Relaxed structures: I4/mcm TiSb2(101) on Fm-3m Na2Te(110)

5 cells of TiSb2(101) on 4 of Na2Te(110), with [10-1] along [1-1-2]; the film is strained by +4.5% and −4.3% in the plane and +0.5% along its normal. The learned potential PET-MAD placed the film on the substrate, for up to three pairs of terminations. DFT then relaxed up to 6 Å on each side of the interface, with the rest of the substrate held and the rest of the film rigid, and the same atoms of each slab alone.

The interface (64 Na, 60 Sb, 32 Te and 30 Ti atoms), relaxed in r2SCAN+rVV10:
186
Lattice="5.1078 7.2235 0 -15.3233 7.2235 0 0 0 46.08" pbc="T T F"
Te -7.651 3.611 7.089
Te -2.543 3.611 7.089
Te -12.759 10.834 7.089
Te -7.651 10.834 7.089
Na 0.009 1.986 7.151
Na -10.206 5.235 7.156
Na -5.099 5.235 7.156
Na 0.009 5.235 7.156
Na -10.206 9.209 7.151
Na -5.098 9.209 7.151
Na 0.009 9.209 7.151
Na -10.206 12.459 7.156
Te -0.001 0.002 9.529
Te -10.217 7.226 9.529
Te -5.109 7.226 9.529
Te -0.001 7.226 9.529
Na -2.553 1.822 9.596
Na -7.663 5.401 9.593
Na -2.555 5.401 9.593
Na 2.553 5.4 9.593
Na -12.768 9.046 9.596
Na -7.66 9.046 9.596
Na -2.553 9.046 9.596
Na -7.663 12.624 9.593
Na 0 1.806 12.137
Te -7.662 3.612 12.137
Te -2.554 3.612 12.137
Te 2.554 3.612 12.137
Na -10.216 5.418 12.137
Na -5.108 5.418 12.137
Na 0 5.418 12.137
Na -10.216 9.029 12.137
Na -5.108 9.029 12.137
Na 0 9.029 12.137
Te -7.662 10.835 12.137
Na -10.216 12.641 12.137
Te 0 0 14.691
Na -2.554 1.806 14.691
Na -7.662 5.418 14.691
Na -2.554 5.418 14.691
Na 2.554 5.418 14.691
Te -10.216 7.223 14.691
Te -5.108 7.223 14.691
Te 0 7.223 14.691
Na -12.769 9.029 14.691
Na -7.662 9.029 14.691
Na -2.554 9.029 14.691
Na -7.662 12.641 14.691
Na 0 1.806 17.245
Te -7.662 3.612 17.245
Te -2.554 3.612 17.245
Te 2.554 3.612 17.245
Na -10.216 5.418 17.245
Na -5.108 5.418 17.245
Na 0 5.418 17.245
Na -10.216 9.029 17.245
Na -5.108 9.029 17.245
Na 0 9.029 17.245
Te -7.662 10.835 17.245
Na -10.216 12.641 17.245
Te 0 0 19.799
Na -2.554 1.806 19.799
Na -7.662 5.418 19.799
Na -2.554 5.418 19.799
Na 2.554 5.418 19.799
Te -10.216 7.223 19.799
Te -5.108 7.223 19.799
Te 0 7.223 19.799
Na -12.769 9.029 19.799
Na -7.662 9.029 19.799
Na -2.554 9.029 19.799
Na -7.662 12.641 19.799
Na -0.004 2.129 22.052
Na -10.31 12.661 22.243
Te -2.554 3.745 22.326
Na -10.269 5.232 22.279
Na -5.122 5.363 22.335
Na 0.06 9.101 22.325
Te -2.578 10.806 22.349
Na -5.109 8.94 22.362
Te -7.718 10.695 22.382
Te -12.678 10.839 22.406
Na 0.078 5.48 22.463
Na -10.187 8.899 22.455
Te -0.191 0.414 24.415
Na -8.278 12.57 24.659
Na -12.758 8.933 24.815
Na -2.515 8.927 24.818
Te -5.107 7.052 24.901
Te 0.033 7.355 24.875
Na -2.65 2.055 24.972
Na -7.692 5.373 24.974
Na -2.399 5.353 25.141
Te -10.659 6.338 25.14
Na -6.935 9.464 25.334
Na 2.596 5.589 25.489
Sb 0.138 3.796 26.961
Ti 0.115 1.133 27.141
Sb -4.418 3.551 27.159
Sb -9.054 7.989 27.218
Sb -9.736 12.926 27.175
Sb -4.039 9.659 27.37
Ti -0.008 8.145 27.627
Ti -10.24 5.083 27.686
Ti -5.082 6.334 27.66
Sb -12.685 9.121 27.908
Ti -10.288 10.518 27.968
Sb -2.389 6.553 28.134
Sb 2.645 7.859 28.091
Sb -7.53 5.071 28.159
Sb -7.505 10.87 28.179
Sb -1.815 3.995 29.402
Sb 3.248 5.25 29.424
Sb -12.007 6.681 29.36
Sb -6.867 8.158 29.363
Sb -1.78 9.68 29.433
Ti 0.954 3.657 29.674
Ti -4.078 2.401 29.846
Ti -9.248 6.658 29.885
Ti -4.132 8.109 29.859
Ti -9.27 12.373 29.954
Sb 0.232 0.869 30.205
Sb 0.252 6.673 30.208
Sb -4.861 5.235 30.325
Sb -4.895 11.019 30.319
Sb -9.999 9.482 30.443
Sb -2.28 6.706 31.602
Sb 2.815 8.163 31.6
Sb -12.573 9.585 31.628
Sb -7.41 5.295 31.659
Sb -7.409 11.057 31.682
Ti -3.087 3.86 32.116
Ti 2.007 5.259 32.091
Ti -13.292 6.719 32.077
Ti -8.182 8.157 32.105
Ti -3.083 9.627 32.086
Sb -0.327 3.735 32.495
Sb -10.542 6.625 32.495
Sb -5.434 8.069 32.495
Sb -0.327 9.514 32.495
Sb -10.542 12.403 32.495
Sb 0.356 1.205 33.842
Sb -4.752 5.54 33.842
Sb 0.356 6.984 33.842
Sb -9.86 9.874 33.842
Sb -4.752 11.318 33.842
Ti -7.106 4.019 34.253
Ti -1.998 5.464 34.253
Ti 3.109 6.909 34.253
Ti -12.214 8.353 34.253
Ti -7.106 9.798 34.253
Sb -2.776 2.604 34.696
Sb 2.332 4.049 34.696
Sb -7.884 6.938 34.696
Sb -2.776 8.383 34.696
Sb -7.884 12.717 34.696
Sb -5.304 2.677 36.015
Sb -0.197 4.121 36.015
Sb -10.412 7.011 36.015
Sb -5.304 8.456 36.015
Sb -10.412 12.789 36.015
Ti -0.913 1.254 36.417
Ti -6.021 5.588 36.417
Ti -0.913 7.032 36.417
Ti -11.129 9.922 36.417
Ti -6.021 11.367 36.417
Sb -8.324 4.009 37.038
Sb -3.217 5.454 37.038
Sb 1.891 6.899 37.038
Sb -13.432 8.343 37.038
Sb -8.324 9.788 37.038
Sb -2.652 2.808 38.363
Sb 2.456 4.252 38.363
Sb -7.76 7.142 38.363
Sb -2.652 8.586 38.363
Sb -7.76 12.92 38.363
Ti 0.046 2.832 38.5
Ti -10.17 5.721 38.5
Ti -5.062 7.166 38.5
Ti 0.046 8.611 38.5
Ti -10.17 11.5 38.5
Sb -5.673 4.452 39.043
Sb -0.565 5.897 39.043
Sb 4.543 7.341 39.043
Sb -10.78 8.786 39.043
Sb -5.673 10.231 39.043

The strained slab of I4/mcm TiSb2(101) alone (60 Sb and 30 Ti atoms), relaxed in r2SCAN+rVV10:
90
Lattice="5.1078 7.2235 0 -15.3233 7.2235 0 0 0 25.6" pbc="T T F"
Sb -9.89 12.518 6.607
Sb -9.786 7.386 6.886
Sb 0.022 3.223 6.982
Sb -4.613 9.101 7.063
Sb -4.234 3.523 7.209
Ti -10.126 10.1 7.641
Ti 0.361 0.547 7.654
Ti -10.185 4.811 7.654
Ti -5.074 6.487 7.708
Sb -12.696 9.205 7.676
Sb 2.683 7.712 7.798
Ti 0.03 8.159 7.763
Sb -7.51 10.694 7.834
Sb -7.497 5.044 7.874
Sb -2.36 6.641 7.889
Sb -12.151 6.501 9.045
Sb 3.277 5.101 9.117
Sb -1.83 4.033 9.229
Sb -6.909 8.06 9.22
Sb -1.778 9.701 9.282
Ti 0.958 3.606 9.636
Ti -9.342 6.634 9.716
Ti -9.339 12.332 9.665
Ti -4.075 2.335 9.816
Ti -4.13 8.088 9.794
Sb 0.301 6.6 10.107
Sb -4.881 5.19 10.226
Sb -4.894 10.941 10.219
Sb 0.27 0.791 10.327
Sb -9.982 9.462 10.277
Sb -7.44 5.243 11.523
Sb -2.253 6.673 11.517
Sb 2.795 8.084 11.522
Sb -12.523 9.55 11.518
Sb -7.438 11 11.502
Ti -3.062 3.838 11.992
Ti 2.044 5.218 11.974
Ti -13.267 6.65 11.993
Ti -8.184 8.127 11.995
Ti -3.073 9.607 11.98
Sb -0.315 3.708 12.391
Sb -10.53 6.597 12.391
Sb -5.422 8.042 12.391
Sb -0.315 9.487 12.391
Sb -10.53 12.376 12.391
Sb 0.368 1.178 13.737
Sb -4.74 5.512 13.737
Sb 0.368 6.957 13.737
Sb -9.848 9.846 13.737
Sb -4.74 11.291 13.737
Ti -7.094 3.992 14.149
Ti -1.986 5.436 14.149
Ti 3.122 6.881 14.149
Ti -12.202 8.326 14.149
Ti -7.094 9.771 14.149
Sb -2.764 2.576 14.592
Sb 2.344 4.021 14.592
Sb -7.872 6.911 14.592
Sb -2.764 8.355 14.592
Sb -7.872 12.689 14.592
Sb -5.292 2.649 15.91
Sb -0.184 4.094 15.91
Sb -10.4 6.983 15.91
Sb -5.292 8.428 15.91
Sb -10.4 12.762 15.91
Ti -0.901 1.226 16.313
Ti -6.009 5.56 16.313
Ti -0.901 7.005 16.313
Ti -11.117 9.894 16.313
Ti -6.009 11.339 16.313
Sb -8.312 3.982 16.933
Sb -3.204 5.427 16.933
Sb 1.903 6.871 16.933
Sb -13.42 8.316 16.933
Sb -8.312 9.761 16.933
Sb -2.64 2.78 18.258
Sb 2.468 4.225 18.258
Sb -7.748 7.114 18.258
Sb -2.64 8.559 18.258
Sb -7.748 12.893 18.258
Ti 0.058 2.804 18.395
Ti -10.158 5.694 18.395
Ti -5.05 7.138 18.395
Ti 0.058 8.583 18.395
Ti -10.158 11.473 18.395
Sb -5.66 4.425 18.939
Sb -0.553 5.869 18.939
Sb 4.555 7.314 18.939
Sb -10.768 8.759 18.939
Sb -5.66 10.204 18.939
